Relaxed crystal structures

PtSnO4 (Pmc21), relaxed in r2SCAN:
{"group": "Pmc2_1", "cell": {"a": 3.175, "b": 4.746, "c": 9.777}, "sites": [["Sn", "2a", 0, 0.8259, 0.136], ["Pt", "2b", 0.5, 0.6778, 0.8669], ["O", "2a", 0, 0.173, 0.26], ["O", "2a", 0, 0.5291, 0.9726], ["O", "2b", 0.5, 0.3586, 0.7327], ["O", "2b", 0.5, 0.9734, 0.0152]]}

TiSnO4 (Pmc21), relaxed in r2SCAN:
{"group": "Pmc2_1", "cell": {"a": 3.069, "b": 4.944, "c": 9.84}, "sites": [["Sn", "2a", 0, 0.8035, 0.136], ["Ti", "2b", 0.5, 0.694, 0.8613], ["O", "2a", 0, 0.1105, 0.2723], ["O", "2a", 0, 0.5469, 0.9581], ["O", "2b", 0.5, 0.4038, 0.7302], ["O", "2b", 0.5, 0.9516, 0.0229]]}

CeTiO4 (C2/c), relaxed in r2SCAN:
{"group": "I2/c", "cell": {"a": 5.318, "b": 10.961, "c": 4.989, "beta": 97.17}, "sites": [["Ce", "4e", 0, 0.6325, 0.25], ["Ti", "4e", 0, 0.0928, 0.25], ["O", "8f", 0.2421, 0.0325, 0.0252], ["O", "8f", 0.1509, 0.205, 0.4976]]}
